Relaxed structures from a DFT study of aniline adsorbed on hydroxylated wurtzite ZnO(0001), with 5.6 bridging OH per nm²

They can include metastable forms and reference structures, such as a clean host or a free molecule. Learned potentials proposed many of the starting structures, and made any amorphous part.

A slab (C6H19NO54Zn48), relaxed in r2SCAN+rVV10 with the first 54 atoms held:
128
Lattice="11.174 0 0 -5.587 9.677 0 0 0 33" pbc="T T F"
H 0.863 1.576 5
H 6.45 1.576 5
H 0.863 4.802 5
H 6.45 4.801 5
H 0.863 8.027 5
H 6.45 8.027 5
O 0.86 1.577 5.964
O 6.447 1.577 5.964
O 3.672 3.197 5.997
O 9.259 3.197 5.997
O 0.86 4.803 5.964
O 6.447 4.803 5.964
O -1.915 6.423 5.997
O 3.672 6.423 5.997
O 0.86 8.028 5.964
O 6.447 8.029 5.964
O -1.915 9.648 5.997
O 3.672 9.649 5.997
Zn 4.475 1.585 6.592
Zn 10.062 1.585 6.592
Zn 1.898 3.19 6.626
Zn 7.486 3.19 6.626
Zn -1.112 4.81 6.592
Zn 4.475 4.81 6.592
Zn -3.688 6.416 6.626
Zn 1.899 6.416 6.626
Zn -1.112 8.036 6.592
Zn 4.475 8.036 6.592
Zn -3.688 9.642 6.626
Zn 1.898 9.642 6.626
O 4.606 1.587 8.586
O 10.193 1.587 8.586
O 1.752 3.179 8.559
O 7.339 3.179 8.559
O -0.981 4.812 8.586
O 4.606 4.812 8.586
O 1.752 6.405 8.559
O 7.339 6.405 8.559
O -0.981 8.038 8.586
O 4.606 8.038 8.586
O -3.836 9.63 8.559
O 1.752 9.63 8.559
Zn 3.638 3.2 9.166
Zn 9.225 3.2 9.166
Zn -1.949 6.425 9.166
Zn 3.638 6.425 9.166
Zn -1.949 9.651 9.166
Zn 3.638 9.651 9.166
Zn 0.864 1.565 9.272
Zn 6.451 1.565 9.272
Zn 0.864 4.791 9.272
Zn 6.451 4.79 9.272
Zn 0.864 8.016 9.272
Zn 6.451 8.016 9.272
O 9.219 3.185 11.117
O 3.632 9.653 11.117
O 0.792 1.575 11.225
O 6.451 1.576 11.207
O 3.599 3.204 11.174
O 0.862 4.803 11.216
O 6.476 4.872 11.209
O -1.964 6.45 11.15
O 3.623 6.388 11.15
O 0.889 7.956 11.21
O 6.449 8.025 11.216
O -1.988 9.635 11.174
Zn 4.562 1.581 11.701
Zn -1.043 4.804 11.738
Zn 4.544 8.034 11.738
Zn 7.394 3.236 11.804
Zn 4.606 4.812 11.781
Zn -0.981 8.026 11.781
Zn 1.807 9.593 11.805
Zn 10.076 1.58 11.885
Zn 1.72 3.172 11.876
Zn -3.867 9.655 11.876
Zn 1.816 6.367 11.953
Zn 7.403 6.462 11.952
O 4.577 1.58 13.717
O 7.318 3.255 13.722
O -1.076 4.823 13.662
O 4.511 8.014 13.662
O 1.731 9.579 13.722
O 9.92 1.58 13.824
O 4.689 4.708 13.761
O -0.898 8.129 13.761
O 1.724 0.028 13.857
O 1.724 3.128 13.857
O 1.896 6.249 13.941
O -3.691 6.584 13.941
Zn 6.505 1.578 14.139
Zn 3.599 3.191 14.088
Zn -1.988 9.646 14.088
Zn 3.805 6.355 14.38
Zn -1.782 6.482 14.38
Zn 0.575 1.579 14.619
Zn 9.175 3.307 14.555
Zn 0.681 4.752 14.566
Zn 6.567 4.915 14.623
Zn 0.98 7.92 14.624
Zn 6.268 8.082 14.567
Zn 3.588 9.529 14.555
O 5.361 6.367 15.749
O -0.227 6.471 15.749
O -0.144 3.246 15.767
O 5.442 9.59 15.767
O 7.9 4.147 16.031
O 2.313 8.688 16.032
N 6.594 1.58 16.311
H 7.106 0.706 16.494
H 7.108 2.453 16.493
C 5.248 1.582 16.676
H -0.281 3.309 16.716
H 5.091 3.73 16.708
H 8.279 4.738 16.689
H -0.286 6.422 16.707
H 5.302 6.42 16.706
H 2.692 8.099 16.691
H -0.5 9.112 16.709
H 5.306 9.532 16.716
C 4.547 0.374 16.787
C 4.549 2.792 16.787
C 3.17 0.383 16.99
C 3.172 2.784 16.99
C 2.473 1.584 17.088
H 2.638 3.726 17.066
H -2.953 9.119 17.067
H 1.401 1.585 17.232

A slab (C6H19NO54Zn48), relaxed in r2SCAN+rVV10 with the first 54 atoms held:
128
Lattice="11.174 0 0 -5.587 9.677 0 0 0 33" pbc="T T F"
H 0.863 1.576 5
H 6.45 1.576 5
H 0.863 4.802 5
H 6.45 4.801 5
H 0.863 8.027 5
H 6.45 8.027 5
O 0.86 1.577 5.964
O 6.447 1.577 5.964
O 3.672 3.197 5.997
O 9.259 3.197 5.997
O 0.86 4.803 5.964
O 6.447 4.803 5.964
O -1.915 6.423 5.997
O 3.672 6.423 5.997
O 0.86 8.028 5.964
O 6.447 8.029 5.964
O -1.915 9.648 5.997
O 3.672 9.649 5.997
Zn 4.475 1.585 6.592
Zn 10.062 1.585 6.592
Zn 1.898 3.19 6.626
Zn 7.486 3.19 6.626
Zn -1.112 4.81 6.592
Zn 4.475 4.81 6.592
Zn -3.688 6.416 6.626
Zn 1.899 6.416 6.626
Zn -1.112 8.036 6.592
Zn 4.475 8.036 6.592
Zn -3.688 9.642 6.626
Zn 1.898 9.642 6.626
O 4.606 1.587 8.586
O 10.193 1.587 8.586
O 1.752 3.179 8.559
O 7.339 3.179 8.559
O -0.981 4.812 8.586
O 4.606 4.812 8.586
O 1.752 6.405 8.559
O 7.339 6.405 8.559
O -0.981 8.038 8.586
O 4.606 8.038 8.586
O -3.836 9.63 8.559
O 1.752 9.63 8.559
Zn 3.638 3.2 9.166
Zn 9.225 3.2 9.166
Zn -1.949 6.425 9.166
Zn 3.638 6.425 9.166
Zn -1.949 9.651 9.166
Zn 3.638 9.651 9.166
Zn 0.864 1.565 9.272
Zn 6.451 1.565 9.272
Zn 0.864 4.791 9.272
Zn 6.451 4.79 9.272
Zn 0.864 8.016 9.272
Zn 6.451 8.016 9.272
O 9.168 0.021 11.125
O 3.6 3.225 11.131
O 9.213 3.176 11.138
O -2.007 6.426 11.112
O 3.578 6.441 11.132
O -2.006 9.663 11.12
O 6.454 1.57 11.218
O 0.901 4.809 11.231
O 6.469 4.758 11.236
O 0.885 8.002 11.219
O 6.463 7.989 11.229
O 0.878 1.555 11.258
Zn 4.549 1.596 11.693
Zn -1.024 4.819 11.661
Zn 4.554 4.844 11.711
Zn -1.029 8.041 11.662
Zn 4.531 8.071 11.67
Zn 10.146 1.576 11.813
Zn 7.407 3.144 11.931
Zn 1.793 3.188 11.911
Zn 7.377 6.371 11.918
Zn -3.801 9.594 11.923
Zn 1.767 9.627 11.925
Zn 1.788 6.42 11.992
O 4.478 1.647 13.618
O -1.04 4.897 13.572
O -1.1 8.083 13.568
O 4.507 8.19 13.575
O 4.541 4.936 13.653
O 10.186 1.606 13.782
O 7.469 3.098 13.928
O 1.818 3.193 13.935
O 7.368 6.298 13.94
O 1.695 9.62 13.884
O 1.785 6.418 14.019
O -3.807 9.505 13.951
Zn 3.713 0.001 14.344
Zn 3.736 3.29 14.325
Zn -1.889 6.477 14.338
Zn 9.159 0.017 14.429
Zn 0.864 1.518 14.411
Zn -1.792 3.284 14.405
Zn 6.34 4.669 14.429
Zn 3.728 6.565 14.404
Zn 6.262 7.883 14.419
Zn 6.248 1.553 14.549
Zn 0.713 4.793 14.488
Zn 0.615 8.034 14.578
O 5.272 0.055 15.689
O 5.348 3.308 15.655
O -0.54 6.682 15.828
O 5.14 6.925 15.829
O -0.45 3.791 15.903
H 4.72 7.662 16.314
O 3.951 9.437 16.316
H -0.742 4.59 16.365
H -0.238 0.722 16.546
N 0.61 1.335 16.471
H 5.057 0.161 16.622
H 5.259 3.44 16.603
H -0.815 7.223 16.575
H 0.332 2.311 16.651
H 3.213 9.621 16.902
H -4.454 8.48 17.082
C 1.713 0.875 17.209
C -3.704 9.181 17.437
H 2.536 2.834 17.523
C 2.67 1.77 17.696
C -2.61 8.725 18.16
C 3.758 1.304 18.422
H -2.51 7.662 18.351
C -1.666 9.618 18.661
H 4.48 2.011 18.816
H -0.825 9.26 19.242

A slab (C6H19NO54Zn48), relaxed in r2SCAN+rVV10 with the first 54 atoms held:
128
Lattice="11.174 0 0 -5.587 9.677 0 0 0 33" pbc="T T F"
H 0.863 1.576 5
H 6.45 1.576 5
H 0.863 4.802 5
H 6.45 4.801 5
H 0.863 8.027 5
H 6.45 8.027 5
O 0.86 1.577 5.964
O 6.447 1.577 5.964
O 3.672 3.197 5.997
O 9.259 3.197 5.997
O 0.86 4.803 5.964
O 6.447 4.803 5.964
O -1.915 6.423 5.997
O 3.672 6.423 5.997
O 0.86 8.028 5.964
O 6.447 8.029 5.964
O -1.915 9.648 5.997
O 3.672 9.649 5.997
Zn 4.475 1.585 6.592
Zn 10.062 1.585 6.592
Zn 1.898 3.19 6.626
Zn 7.486 3.19 6.626
Zn -1.112 4.81 6.592
Zn 4.475 4.81 6.592
Zn -3.688 6.416 6.626
Zn 1.899 6.416 6.626
Zn -1.112 8.036 6.592
Zn 4.475 8.036 6.592
Zn -3.688 9.642 6.626
Zn 1.898 9.642 6.626
O 4.606 1.587 8.586
O 10.193 1.587 8.586
O 1.752 3.179 8.559
O 7.339 3.179 8.559
O -0.981 4.812 8.586
O 4.606 4.812 8.586
O 1.752 6.405 8.559
O 7.339 6.405 8.559
O -0.981 8.038 8.586
O 4.606 8.038 8.586
O -3.836 9.63 8.559
O 1.752 9.63 8.559
Zn 3.638 3.2 9.166
Zn 9.225 3.2 9.166
Zn -1.949 6.425 9.166
Zn 3.638 6.425 9.166
Zn -1.949 9.651 9.166
Zn 3.638 9.651 9.166
Zn 0.864 1.565 9.272
Zn 6.451 1.565 9.272
Zn 0.864 4.791 9.272
Zn 6.451 4.79 9.272
Zn 0.864 8.016 9.272
Zn 6.451 8.016 9.272
O 3.59 3.184 11.143
O 9.158 3.22 11.114
O -1.977 6.45 11.126
O 3.578 6.427 11.139
O -1.989 9.649 11.12
O 3.597 9.659 11.117
O 0.894 1.573 11.232
O 6.452 1.564 11.236
O 0.904 4.796 11.23
O 6.457 4.775 11.225
O 0.883 8.021 11.238
O 6.46 7.986 11.227
Zn 10.137 1.61 11.646
Zn -1.017 4.819 11.658
Zn 4.545 4.807 11.696
Zn 4.543 8.044 11.684
Zn -1.023 8.062 11.742
Zn 4.546 1.571 11.752
Zn 7.392 6.366 11.903
Zn -3.79 9.606 11.892
Zn 1.795 9.637 11.945
Zn 1.79 3.19 11.965
Zn 7.365 3.167 11.954
Zn 1.775 6.415 11.977
O 10.123 1.694 13.563
O 4.503 4.837 13.628
O -1.034 4.864 13.57
O 4.531 8.101 13.626
O 4.478 1.561 13.688
O -1.064 8.116 13.676
O 7.379 3.161 13.949
O 7.423 6.308 13.909
O -3.836 9.531 13.873
O 1.873 9.645 13.919
O 1.771 3.167 14.002
O 1.789 6.417 13.996
Zn 9.364 0.071 14.334
Zn -1.885 3.276 14.335
Zn -1.843 6.457 14.303
Zn 3.71 6.471 14.321
Zn 0.721 1.504 14.357
Zn 3.711 3.213 14.375
Zn 6.324 7.892 14.363
Zn -1.923 9.665 14.518
Zn 6.287 1.554 14.561
Zn 0.648 4.803 14.594
Zn 6.256 4.757 14.571
Zn 0.714 8.071 14.587
O 5.302 3.26 15.708
O -0.339 6.47 15.739
O 5.337 6.528 15.662
O -0.062 9.676 15.734
O 10.878 0.368 15.796
O -0.507 3.426 15.829
H 1.574 0.042 16.397
H 10.567 1.044 16.411
N 2.577 0.024 16.633
H 1.505 2.473 16.645
H -0.798 3.921 16.6
H 5.229 6.688 16.604
H 5.522 0.13 16.685
H 5.133 3.312 16.654
H -0.455 6.53 16.692
H -2.755 8.8 17.019
C 2.348 2.342 17.319
C 2.962 1.094 17.462
H 2.315 4.388 17.926
C 2.8 3.427 18.057
C 4 0.95 18.385
H -1.137 9.65 18.539
C 3.862 3.293 18.947
C 4.45 2.043 19.114
H 4.214 4.144 19.516
H 5.261 1.914 19.821

A slab (H12O54Zn48), relaxed in r2SCAN+rVV10 with the first 54 atoms held:
114
Lattice="11.174 0 0 -5.587 9.677 0 0 0 29" pbc="T T F"
H 0.863 1.576 5
H 6.45 1.576 5
H 0.863 4.802 5
H 6.45 4.801 5
H 0.863 8.027 5
H 6.45 8.027 5
O 0.86 1.577 5.964
O 6.447 1.577 5.964
O 3.672 3.197 5.997
O 9.259 3.197 5.997
O 0.86 4.803 5.964
O 6.447 4.803 5.964
O -1.915 6.423 5.997
O 3.672 6.423 5.997
O 0.86 8.028 5.964
O 6.447 8.029 5.964
O -1.915 9.648 5.997
O 3.672 9.649 5.997
Zn 4.475 1.585 6.592
Zn 10.062 1.585 6.592
Zn 1.898 3.19 6.626
Zn 7.486 3.19 6.626
Zn -1.112 4.81 6.592
Zn 4.475 4.81 6.592
Zn -3.688 6.416 6.626
Zn 1.899 6.416 6.626
Zn -1.112 8.036 6.592
Zn 4.475 8.036 6.592
Zn -3.688 9.642 6.626
Zn 1.898 9.642 6.626
O 4.606 1.587 8.586
O 10.193 1.587 8.586
O 1.752 3.179 8.559
O 7.339 3.179 8.559
O -0.981 4.812 8.586
O 4.606 4.812 8.586
O 1.752 6.405 8.559
O 7.339 6.405 8.559
O -0.981 8.038 8.586
O 4.606 8.038 8.586
O -3.836 9.63 8.559
O 1.752 9.63 8.559
Zn 3.638 3.2 9.166
Zn 9.225 3.2 9.166
Zn -1.949 6.425 9.166
Zn 3.638 6.425 9.166
Zn -1.949 9.651 9.166
Zn 3.638 9.651 9.166
Zn 0.864 1.565 9.272
Zn 6.451 1.565 9.272
Zn 0.864 4.791 9.272
Zn 6.451 4.79 9.272
Zn 0.864 8.016 9.272
Zn 6.451 8.016 9.272
O 9.201 3.183 11.123
O -1.953 6.439 11.124
O 3.634 6.398 11.124
O 3.614 9.653 11.123
O 0.787 1.574 11.218
O 3.62 3.216 11.197
O 0.869 4.788 11.192
O 6.475 4.861 11.217
O 0.888 7.965 11.218
O 6.456 8.038 11.192
O -1.967 9.62 11.197
O 6.465 1.575 11.257
Zn 4.557 1.58 11.691
Zn -1.031 4.805 11.726
Zn 4.555 8.031 11.726
Zn 4.611 4.865 11.825
Zn -0.976 7.971 11.826
Zn 10.072 1.579 11.88
Zn 1.714 3.17 11.866
Zn 7.406 3.266 11.863
Zn 1.829 6.351 11.919
Zn 7.417 6.475 11.919
Zn 1.819 9.56 11.863
Zn -3.873 9.655 11.866
O -1.025 4.803 13.625
O 4.563 8.029 13.625
O 1.749 0.053 13.84
O 4.566 1.578 13.785
O 9.91 1.578 13.816
O 1.75 3.099 13.84
O 7.305 3.263 13.834
O 4.67 4.795 13.807
O 1.904 6.196 13.848
O -3.683 6.633 13.848
O -0.917 8.039 13.808
O 1.719 9.566 13.834
Zn 6.494 1.576 13.966
Zn 3.615 3.255 13.976
Zn -1.972 9.579 13.978
Zn 0.719 4.739 14.544
Zn 6.306 8.091 14.544
Zn 0.589 1.577 14.613
Zn 9.233 3.322 14.55
Zn 6.559 5.021 14.621
Zn -1.833 6.343 14.553
Zn 3.754 6.49 14.553
Zn 0.972 7.809 14.621
Zn 3.646 9.509 14.551
O -0.1 3.205 15.754
O 8.306 4.792 15.765
O -0.11 6.413 15.759
O 5.479 6.42 15.759
O 2.72 8.037 15.765
O 5.486 9.627 15.754
H -0.143 3.243 16.712
H 8.348 4.806 16.724
H -0.127 6.36 16.718
H 5.464 6.473 16.717
H 2.765 8.019 16.724
H 5.444 9.591 16.712
